Relaxed structures from a DFT study of SOCl2 adsorbed on Ru(0001), with a full layer of H in fcc hollows

They can include metastable forms and reference structures, such as a clean host or a free molecule. Learned potentials proposed many of the starting structures, and made any amorphous part.

A slab (Cl2H16ORu64S), relaxed in r2SCAN+rVV10 with the first 32 atoms held:
84
Lattice="10.788 0 0 -5.394 9.3427 0 0 0 28" pbc="T T F"
Ru 0 1.557 5
Ru 2.697 1.557 5
Ru 5.394 1.557 5
Ru 8.091 1.557 5
Ru -1.349 3.893 5
Ru 1.349 3.893 5
Ru 4.045 3.893 5
Ru 6.743 3.893 5
Ru -2.697 6.229 5
Ru 0 6.229 5
Ru 2.697 6.229 5
Ru 5.394 6.229 5
Ru -4.045 8.564 5
Ru -1.349 8.564 5
Ru 1.349 8.564 5
Ru 4.045 8.564 5
Ru 1.349 0.779 7.126
Ru 4.045 0.779 7.126
Ru 6.743 0.779 7.126
Ru 9.44 0.779 7.126
Ru 0 3.114 7.126
Ru 2.697 3.114 7.126
Ru 5.394 3.114 7.126
Ru 8.091 3.114 7.126
Ru -1.349 5.45 7.126
Ru 1.349 5.45 7.126
Ru 4.045 5.45 7.126
Ru 6.743 5.45 7.126
Ru -2.697 7.786 7.126
Ru 0 7.786 7.126
Ru 2.697 7.786 7.126
Ru 5.394 7.786 7.126
Ru 0.005 1.555 9.232
Ru 2.702 1.554 9.232
Ru 5.399 1.554 9.232
Ru 8.096 1.555 9.231
Ru -1.343 3.89 9.233
Ru 1.354 3.89 9.232
Ru 4.051 3.889 9.23
Ru 6.747 3.89 9.231
Ru -2.692 6.226 9.233
Ru 0.005 6.226 9.233
Ru 2.701 6.226 9.233
Ru 5.399 6.227 9.234
Ru -4.041 8.561 9.233
Ru -1.343 8.562 9.231
Ru 1.354 8.562 9.231
Ru 4.051 8.561 9.234
Ru 1.358 0.776 11.337
Ru 4.053 0.774 11.337
Ru 6.75 0.774 11.337
Ru 9.445 0.776 11.338
Ru 0.008 3.111 11.337
Ru 2.705 3.111 11.337
Ru 5.401 3.111 11.337
Ru 8.098 3.111 11.337
Ru -1.341 5.445 11.338
Ru 1.356 5.446 11.338
Ru 4.052 5.442 11.336
Ru 6.752 5.443 11.336
Ru -2.687 7.782 11.338
Ru 0.008 7.782 11.337
Ru 2.701 7.782 11.335
Ru 5.402 7.782 11.338
H 0.007 0.024 12.363
H 8.105 0 12.373
H -1.34 2.329 12.374
H 1.361 2.33 12.373
H 4.057 2.33 12.373
H 6.751 2.33 12.373
H -2.686 4.663 12.375
H 0.01 4.666 12.374
H 2.709 4.666 12.376
H 5.401 4.666 12.368
H -4.01 6.99 12.363
H -1.339 7.003 12.373
H 1.354 7.001 12.374
H 4.035 6.981 12.353
H -2.691 9.334 12.377
H 0.012 9.338 12.374
S 5.322 7.731 14.795
Cl 5.621 5.741 15.409
Cl 3.312 7.938 15.386
O -4.664 8.581 15.631

A slab (Cl2H16ORu64S), relaxed in r2SCAN+rVV10 with the first 32 atoms held:
84
Lattice="10.788 0 0 -5.394 9.3427 0 0 0 28" pbc="T T F"
Ru 0 1.557 5
Ru 2.697 1.557 5
Ru 5.394 1.557 5
Ru 8.091 1.557 5
Ru -1.349 3.893 5
Ru 1.349 3.893 5
Ru 4.045 3.893 5
Ru 6.743 3.893 5
Ru -2.697 6.229 5
Ru 0 6.229 5
Ru 2.697 6.229 5
Ru 5.394 6.229 5
Ru -4.045 8.564 5
Ru -1.349 8.564 5
Ru 1.349 8.564 5
Ru 4.045 8.564 5
Ru 1.349 0.779 7.126
Ru 4.045 0.779 7.126
Ru 6.743 0.779 7.126
Ru 9.44 0.779 7.126
Ru 0 3.114 7.126
Ru 2.697 3.114 7.126
Ru 5.394 3.114 7.126
Ru 8.091 3.114 7.126
Ru -1.349 5.45 7.126
Ru 1.349 5.45 7.126
Ru 4.045 5.45 7.126
Ru 6.743 5.45 7.126
Ru -2.697 7.786 7.126
Ru 0 7.786 7.126
Ru 2.697 7.786 7.126
Ru 5.394 7.786 7.126
Ru 0.005 1.554 9.232
Ru 2.702 1.555 9.234
Ru 5.399 1.554 9.232
Ru 8.096 1.555 9.232
Ru -1.344 3.89 9.233
Ru 1.354 3.89 9.232
Ru 4.051 3.89 9.232
Ru 6.748 3.89 9.231
Ru -2.692 6.225 9.231
Ru 0.005 6.226 9.231
Ru 2.702 6.226 9.233
Ru 5.399 6.226 9.231
Ru -4.041 8.561 9.232
Ru -1.343 8.561 9.232
Ru 1.354 8.562 9.233
Ru 4.051 8.561 9.233
Ru 1.353 0.777 11.336
Ru 4.054 0.774 11.339
Ru 6.751 0.775 11.338
Ru 9.448 0.775 11.338
Ru 0.009 3.11 11.338
Ru 2.701 3.111 11.336
Ru 5.405 3.112 11.336
Ru 8.099 3.11 11.337
Ru -1.341 5.446 11.337
Ru 1.356 5.445 11.337
Ru 4.053 5.447 11.337
Ru 6.75 5.446 11.337
Ru -2.689 7.778 11.336
Ru 0.007 7.781 11.338
Ru 2.705 7.781 11.338
Ru 5.401 7.781 11.337
H -1.337 2.33 12.374
H 1.356 2.332 12.375
H 4.063 2.341 12.354
H 6.75 2.329 12.376
H -2.687 4.666 12.373
H 0.011 4.665 12.374
H 2.707 4.675 12.371
H 5.402 4.664 12.374
H -4.034 7.004 12.374
H -1.339 7.004 12.376
H 1.357 7.001 12.373
H 4.057 7.001 12.375
H -2.693 9.325 12.354
H 0.019 9.332 12.373
H 2.707 9.339 12.373
H 5.396 9.333 12.371
S 3.605 1.034 14.97
Cl 1.645 0.338 15.283
Cl 3.243 3.082 15.285
O 4.422 0.558 16.052

A slab (Cl2H16ORu64S), relaxed in r2SCAN+rVV10 with the first 32 atoms held:
84
Lattice="10.788 0 0 -5.394 9.3427 0 0 0 28" pbc="T T F"
Ru 0 1.557 5
Ru 2.697 1.557 5
Ru 5.394 1.557 5
Ru 8.091 1.557 5
Ru -1.349 3.893 5
Ru 1.349 3.893 5
Ru 4.045 3.893 5
Ru 6.743 3.893 5
Ru -2.697 6.229 5
Ru 0 6.229 5
Ru 2.697 6.229 5
Ru 5.394 6.229 5
Ru -4.045 8.564 5
Ru -1.349 8.564 5
Ru 1.349 8.564 5
Ru 4.045 8.564 5
Ru 1.349 0.779 7.126
Ru 4.045 0.779 7.126
Ru 6.743 0.779 7.126
Ru 9.44 0.779 7.126
Ru 0 3.114 7.126
Ru 2.697 3.114 7.126
Ru 5.394 3.114 7.126
Ru 8.091 3.114 7.126
Ru -1.349 5.45 7.126
Ru 1.349 5.45 7.126
Ru 4.045 5.45 7.126
Ru 6.743 5.45 7.126
Ru -2.697 7.786 7.126
Ru 0 7.786 7.126
Ru 2.697 7.786 7.126
Ru 5.394 7.786 7.126
Ru 0.006 1.554 9.233
Ru 2.701 1.554 9.234
Ru 5.399 1.555 9.231
Ru 8.096 1.555 9.23
Ru -1.344 3.89 9.232
Ru 1.354 3.891 9.232
Ru 4.051 3.89 9.23
Ru 6.748 3.89 9.233
Ru -2.692 6.225 9.23
Ru 0.005 6.226 9.232
Ru 2.702 6.226 9.233
Ru 5.399 6.226 9.231
Ru -4.041 8.562 9.234
Ru -1.343 8.561 9.232
Ru 1.354 8.562 9.233
Ru 4.05 8.561 9.233
Ru 1.356 0.775 11.339
Ru 4.057 0.775 11.335
Ru 6.749 0.775 11.337
Ru 9.445 0.776 11.338
Ru 0.005 3.113 11.337
Ru 2.707 3.112 11.338
Ru 5.401 3.11 11.338
Ru 8.099 3.11 11.337
Ru -1.342 5.446 11.337
Ru 1.356 5.447 11.337
Ru 4.053 5.446 11.337
Ru 6.75 5.447 11.337
Ru -2.688 7.778 11.336
Ru 0.008 7.782 11.338
Ru 2.704 7.781 11.338
Ru 5.4 7.778 11.336
H -1.335 2.327 12.377
H 4.051 2.334 12.374
H 6.751 2.331 12.374
H 1.362 2.365 12.361
H -2.689 4.665 12.373
H 0.007 4.666 12.373
H 2.709 4.664 12.374
H 5.406 4.666 12.373
H -4.031 7.003 12.371
H -1.34 7.002 12.375
H 1.358 7.002 12.374
H 4.055 6.998 12.375
H -2.665 9.315 12.354
H 0.015 9.336 12.374
H 2.708 9.34 12.374
H 5.376 9.325 12.36
S 1.403 0.765 14.76
Cl 3.404 0.825 15.41
Cl -4.486 8.179 15.437
O 0.652 1.717 15.533

A slab (Cl2H16ORu64S), relaxed in r2SCAN+rVV10 with the first 32 atoms held:
84
Lattice="10.788 0 0 -5.394 9.3427 0 0 0 28" pbc="T T F"
Ru 0 1.557 5
Ru 2.697 1.557 5
Ru 5.394 1.557 5
Ru 8.091 1.557 5
Ru -1.349 3.893 5
Ru 1.349 3.893 5
Ru 4.045 3.893 5
Ru 6.743 3.893 5
Ru -2.697 6.229 5
Ru 0 6.229 5
Ru 2.697 6.229 5
Ru 5.394 6.229 5
Ru -4.045 8.564 5
Ru -1.349 8.564 5
Ru 1.349 8.564 5
Ru 4.045 8.564 5
Ru 1.349 0.779 7.126
Ru 4.045 0.779 7.126
Ru 6.743 0.779 7.126
Ru 9.44 0.779 7.126
Ru 0 3.114 7.126
Ru 2.697 3.114 7.126
Ru 5.394 3.114 7.126
Ru 8.091 3.114 7.126
Ru -1.349 5.45 7.126
Ru 1.349 5.45 7.126
Ru 4.045 5.45 7.126
Ru 6.743 5.45 7.126
Ru -2.697 7.786 7.126
Ru 0 7.786 7.126
Ru 2.697 7.786 7.126
Ru 5.394 7.786 7.126
Ru 0.005 1.554 9.233
Ru 2.702 1.554 9.233
Ru 5.399 1.554 9.232
Ru 8.096 1.554 9.23
Ru -1.343 3.89 9.233
Ru 1.354 3.89 9.233
Ru 4.05 3.89 9.232
Ru 6.747 3.891 9.233
Ru -2.693 6.225 9.234
Ru 0.005 6.226 9.231
Ru 2.702 6.226 9.231
Ru 5.4 6.226 9.233
Ru -4.041 8.562 9.232
Ru -1.343 8.562 9.23
Ru 1.354 8.562 9.233
Ru 4.05 8.561 9.231
Ru 1.356 0.775 11.338
Ru 4.053 0.774 11.337
Ru 6.75 0.774 11.337
Ru 9.447 0.774 11.337
Ru 0.008 3.11 11.338
Ru 2.704 3.109 11.337
Ru 5.401 3.107 11.337
Ru 8.099 3.107 11.338
Ru -1.337 5.446 11.336
Ru 1.355 5.446 11.337
Ru 4.051 5.447 11.338
Ru 6.75 5.445 11.338
Ru -2.687 7.784 11.336
Ru 0.007 7.781 11.337
Ru 2.706 7.781 11.338
Ru 5.399 7.784 11.335
H -1.34 2.33 12.374
H 1.359 2.33 12.374
H 4.057 2.328 12.373
H 6.753 2.335 12.377
H -2.665 4.647 12.36
H 0.014 4.666 12.375
H 2.708 4.668 12.373
H 5.375 4.652 12.362
H -4.027 7.031 12.352
H -1.341 7.005 12.37
H 1.357 7.003 12.373
H 4.054 6.995 12.375
H -5.386 9.342 12.374
H -2.687 9.335 12.376
H 0.011 9.336 12.373
H 2.707 9.335 12.374
S 6.756 5.508 14.776
Cl -2.084 5.987 15.41
Cl 5.782 7.266 15.403
O 6.279 4.42 15.584

A slab (Cl2H16ORu64S), relaxed in r2SCAN+rVV10 with the first 32 atoms held:
84
Lattice="10.788 0 0 -5.394 9.3427 0 0 0 28" pbc="T T F"
Ru 0 1.557 5
Ru 2.697 1.557 5
Ru 5.394 1.557 5
Ru 8.091 1.557 5
Ru -1.349 3.893 5
Ru 1.349 3.893 5
Ru 4.045 3.893 5
Ru 6.743 3.893 5
Ru -2.697 6.229 5
Ru 0 6.229 5
Ru 2.697 6.229 5
Ru 5.394 6.229 5
Ru -4.045 8.564 5
Ru -1.349 8.564 5
Ru 1.349 8.564 5
Ru 4.045 8.564 5
Ru 1.349 0.779 7.126
Ru 4.045 0.779 7.126
Ru 6.743 0.779 7.126
Ru 9.44 0.779 7.126
Ru 0 3.114 7.126
Ru 2.697 3.114 7.126
Ru 5.394 3.114 7.126
Ru 8.091 3.114 7.126
Ru -1.349 5.45 7.126
Ru 1.349 5.45 7.126
Ru 4.045 5.45 7.126
Ru 6.743 5.45 7.126
Ru -2.697 7.786 7.126
Ru 0 7.786 7.126
Ru 2.697 7.786 7.126
Ru 5.394 7.786 7.126
Ru 0.004 1.562 9.246
Ru 2.701 1.557 9.229
Ru 5.398 1.555 9.226
Ru 8.097 1.559 9.232
Ru 4.049 3.89 9.217
Ru 6.755 3.896 9.217
Ru -2.686 6.217 9.237
Ru -0.003 6.217 9.241
Ru 2.694 6.224 9.228
Ru 5.402 6.227 9.227
Ru -4.04 8.564 9.222
Ru -1.346 8.556 9.229
Ru 1.355 8.565 9.225
Ru 4.049 8.565 9.216
Ru -1.338 3.897 9.26
Ru 1.343 3.889 9.251
Ru 1.367 0.757 11.322
Ru 4.054 0.774 11.33
Ru 6.749 0.773 11.332
Ru 9.432 0.757 11.327
Ru 2.726 3.115 11.323
Ru 5.398 3.117 11.324
Ru 8.062 3.099 11.33
Ru 4.047 5.444 11.323
Ru 6.733 5.437 11.324
Ru 1.397 5.473 11.32
Ru -2.706 7.804 11.32
Ru 0.023 7.807 11.324
Ru 2.698 7.783 11.329
Ru 5.396 7.797 11.321
Ru 0.015 3.078 11.447
Ru -1.355 5.478 11.522
H 1.533 2.245 12.317
H 9.262 2.252 12.325
H 0.062 4.722 12.259
H 6.698 6.99 12.325
H -1.333 7.111 12.313
H 0.008 0 12.373
H 2.707 0.015 12.37
H 5.4 0.002 12.373
H 4.067 2.333 12.365
H 6.735 2.335 12.37
H 8.025 4.628 12.36
H 2.696 4.656 12.38
H 5.392 4.677 12.366
H 1.361 7.022 12.371
H 4.061 7.007 12.353
H 2.704 9.325 12.373
Cl 0.057 2.914 13.94
S -1.208 5.558 14.103
O 0.034 6.241 14.452
Cl -2.77 6.916 14.681

A slab (Cl2H16ORu64S), relaxed in rev-vdW-DF2 with the first 32 atoms held:
84
Lattice="10.8452 0 0 -5.4226 9.3922 0 0 0 28.1484" pbc="T T F"
Ru 0 1.565 5.027
Ru 2.711 1.565 5.027
Ru 5.423 1.565 5.027
Ru 8.134 1.565 5.027
Ru -1.356 3.914 5.027
Ru 1.356 3.914 5.027
Ru 4.066 3.914 5.027
Ru 6.779 3.914 5.027
Ru -2.711 6.262 5.027
Ru 0 6.262 5.027
Ru 2.711 6.262 5.027
Ru 5.423 6.262 5.027
Ru -4.066 8.609 5.027
Ru -1.356 8.609 5.027
Ru 1.356 8.609 5.027
Ru 4.066 8.609 5.027
Ru 1.356 0.783 7.164
Ru 4.066 0.783 7.164
Ru 6.779 0.783 7.164
Ru 9.49 0.783 7.164
Ru 0 3.131 7.164
Ru 2.711 3.131 7.164
Ru 5.423 3.131 7.164
Ru 8.134 3.131 7.164
Ru -1.356 5.479 7.164
Ru 1.356 5.479 7.164
Ru 4.066 5.479 7.164
Ru 6.779 5.479 7.164
Ru -2.711 7.827 7.164
Ru 0 7.827 7.164
Ru 2.711 7.827 7.164
Ru 5.423 7.827 7.164
Ru 0.006 1.562 9.281
Ru 2.716 1.562 9.282
Ru 5.428 1.563 9.28
Ru 8.139 1.563 9.28
Ru -1.351 3.911 9.28
Ru 1.361 3.911 9.28
Ru 4.073 3.911 9.28
Ru 6.783 3.91 9.281
Ru -2.706 6.258 9.279
Ru 0.005 6.259 9.281
Ru 2.716 6.259 9.281
Ru 5.428 6.258 9.28
Ru -4.062 8.608 9.281
Ru -1.35 8.607 9.28
Ru 1.361 8.607 9.281
Ru 4.072 8.607 9.281
Ru 1.362 0.779 11.398
Ru 4.078 0.78 11.394
Ru 6.784 0.779 11.396
Ru 9.494 0.78 11.396
Ru 0.005 3.129 11.395
Ru 2.72 3.129 11.396
Ru 5.429 3.127 11.396
Ru 8.141 3.127 11.396
Ru -1.349 5.475 11.396
Ru 1.362 5.476 11.396
Ru 4.074 5.475 11.396
Ru 6.785 5.476 11.396
Ru -2.703 7.82 11.394
Ru 0.007 7.823 11.397
Ru 2.718 7.823 11.396
Ru 5.428 7.819 11.394
H -1.344 2.341 12.444
H 4.073 2.346 12.441
H 6.786 2.344 12.441
H 1.368 2.368 12.431
H -2.703 4.691 12.441
H 0.007 4.691 12.441
H 2.722 4.689 12.442
H 5.433 4.691 12.441
H -4.055 7.041 12.44
H -1.348 7.04 12.443
H 1.365 7.039 12.441
H 4.076 7.037 12.442
H -2.684 9.37 12.424
H 0.012 9.387 12.442
H 2.721 9.389 12.442
H 5.41 9.378 12.429
S 1.405 0.756 14.848
Cl 3.417 0.945 15.535
O 0.582 1.689 15.594
Cl -4.426 8.181 15.563

A slab (Cl2H16ORu64S), relaxed in vdW-DF2 with the first 32 atoms held:
84
Lattice="11.1785 0 0 -5.5893 9.6809 0 0 0 29.0136" pbc="T T F"
Ru 0 1.613 5.181
Ru 2.795 1.613 5.181
Ru 5.589 1.613 5.181
Ru 8.384 1.613 5.181
Ru -1.398 4.034 5.181
Ru 1.398 4.034 5.181
Ru 4.191 4.034 5.181
Ru 6.987 4.034 5.181
Ru -2.795 6.455 5.181
Ru 0 6.455 5.181
Ru 2.795 6.455 5.181
Ru 5.589 6.455 5.181
Ru -4.191 8.874 5.181
Ru -1.398 8.874 5.181
Ru 1.398 8.874 5.181
Ru 4.191 8.874 5.181
Ru 1.398 0.807 7.384
Ru 4.191 0.807 7.384
Ru 6.987 0.807 7.384
Ru 9.782 0.807 7.384
Ru 0 3.227 7.384
Ru 2.795 3.227 7.384
Ru 5.589 3.227 7.384
Ru 8.384 3.227 7.384
Ru -1.398 5.647 7.384
Ru 1.398 5.647 7.384
Ru 4.191 5.647 7.384
Ru 6.987 5.647 7.384
Ru -2.795 8.068 7.384
Ru 0 8.068 7.384
Ru 2.795 8.068 7.384
Ru 5.589 8.068 7.384
Ru 0.005 1.611 9.565
Ru 2.8 1.611 9.566
Ru 5.596 1.611 9.565
Ru 8.389 1.611 9.567
Ru -1.392 4.031 9.566
Ru 1.403 4.031 9.565
Ru 4.198 4.031 9.566
Ru 6.993 4.03 9.565
Ru -2.789 6.45 9.565
Ru 0.005 6.451 9.567
Ru 2.8 6.451 9.567
Ru 5.594 6.451 9.566
Ru -4.187 8.871 9.566
Ru -1.391 8.871 9.566
Ru 1.403 8.871 9.567
Ru 4.197 8.871 9.566
Ru 1.402 0.804 11.745
Ru 4.203 0.803 11.743
Ru 6.992 0.803 11.748
Ru 9.786 0.803 11.747
Ru 0.005 3.225 11.747
Ru 2.803 3.226 11.745
Ru 5.595 3.223 11.747
Ru 8.39 3.224 11.748
Ru -1.392 5.645 11.748
Ru 1.404 5.643 11.747
Ru 4.198 5.644 11.747
Ru 6.993 5.644 11.747
Ru -2.786 8.06 11.743
Ru 0.006 8.065 11.749
Ru 2.801 8.064 11.747
Ru 5.594 8.061 11.745
H -1.39 2.416 12.77
H 1.405 2.424 12.765
H 4.198 2.421 12.764
H 6.991 2.417 12.77
H -2.79 4.838 12.77
H 0.005 4.836 12.769
H 2.802 4.836 12.771
H 5.596 4.837 12.769
H -4.189 7.255 12.764
H -1.39 7.257 12.772
H 1.403 7.257 12.768
H 4.2 7.257 12.77
H -2.783 9.675 12.751
H 0.007 9.677 12.772
H 2.801 9.68 12.769
H 5.591 9.673 12.766
S 1.63 0.694 15.45
Cl 3.616 1.491 15.946
Cl -3.619 8.261 15.943
O 0.663 1.24 16.398
